Relaxed surfaces of NiAl (Pm-3m)

Miller indices refer to the conventional cell with roughly a = 2.9 Å. A slab's termination, or an adsorbate's site, needn't be the most stable one. Unless it was free, the lattice is the bulk crystal's, which may come from another functional.

A (211) slab (14 Al and 14 Ni atoms), relaxed in RPBE:
28
Lattice="5.0508 0 0 0 8.2479 0 0 0 22.3134" pbc="T T F"
Al 0.802 0.02 7.1
Ni 3.288 0.005 7.282
Al 4.205 2.079 8.139
Al 4.272 6.157 8.057
Ni 1.673 1.992 8.336
Ni 1.746 6.271 8.252
Al 2.578 4.122 9.206
Ni 0.091 4.115 9.276
Al 2.499 0.004 9.506
Ni 5.018 0.001 9.507
Ni 3.469 6.14 10.474
Al 0.906 6.159 10.512
Al 0.795 2.077 10.617
Ni 3.324 2.091 10.616
Ni 1.727 4.095 11.697
Al 4.256 4.109 11.697
Ni 1.582 0.045 11.84
Al 4.145 0.027 11.802
Ni 0.033 6.185 12.807
Al 2.552 6.181 12.808
Ni 4.96 2.071 13.037
Al 2.472 2.064 13.108
Ni 3.378 4.194 13.978
Ni 3.304 8.163 14.061
Al 0.846 4.107 14.175
Al 0.779 0.028 14.257
Ni 1.763 6.181 15.031
Al 4.248 6.166 15.214

A (211) slab with CO added as an adsorbate (14 Al, 1 C, 14 Ni and 1 O atoms), relaxed in RPBE with the first 18 atoms held:
30
Lattice="5.0508 0 0 0 8.2479 0 0 0 22.3134" pbc="T T F"
Al 0.802 0.02 5.85
Ni 3.288 0.005 6.032
Al 4.272 6.157 6.807
Al 4.205 2.079 6.889
Ni 1.746 6.271 7.002
Ni 1.673 1.992 7.086
Ni 0.091 4.115 8.026
Al 2.578 4.122 7.956
Al 2.499 0.004 8.256
Ni 5.018 0.001 8.257
Ni 3.469 6.14 9.224
Al 0.906 6.159 9.262
Al 0.795 2.077 9.367
Ni 3.324 2.091 9.366
Ni 1.727 4.095 10.447
Al 4.256 4.109 10.447
Ni 1.582 0.045 10.59
Al 4.145 0.027 10.552
Ni 0.051 6.185 11.606
Al 2.532 6.188 11.597
Al 2.449 2.064 11.831
Ni 4.937 2.069 11.789
Ni 3.356 4.181 12.708
Ni 3.276 8.188 12.806
Al 0.823 4.097 12.879
Al 0.756 0.041 12.974
Al 4.149 6.177 13.903
Ni 1.646 6.171 13.961
C 1.447 6.076 15.724
O 1.37 6.009 16.881

A (211) slab with CO added as an adsorbate (14 Al, 1 C, 14 Ni and 1 O atoms), relaxed in RPBE with the first 18 atoms held:
30
Lattice="5.0508 0 0 0 8.2479 0 0 0 22.3134" pbc="T T F"
Al 0.802 0.02 5.85
Ni 3.288 0.005 6.032
Al 4.272 6.157 6.807
Al 4.205 2.079 6.889
Ni 1.746 6.271 7.002
Ni 1.673 1.992 7.086
Ni 0.091 4.115 8.026
Al 2.578 4.122 7.956
Al 2.499 0.004 8.256
Ni 5.018 0.001 8.257
Ni 3.469 6.14 9.224
Al 0.906 6.159 9.262
Al 0.795 2.077 9.367
Ni 3.324 2.091 9.366
Ni 1.727 4.095 10.447
Al 4.256 4.109 10.447
Ni 1.582 0.045 10.59
Al 4.145 0.027 10.552
Al 2.557 6.174 11.538
Ni 0.034 6.191 11.563
Al 2.456 2.067 11.846
Ni 4.934 2.089 11.793
Ni 3.363 4.218 12.729
Al 0.663 0.034 12.902
Al 0.862 4.106 12.903
Ni 3.23 8.151 12.922
Ni 1.808 6.285 13.843
Al 4.352 6.056 13.969
C 2.543 7.788 14.731
O 2.573 0.083 15.785
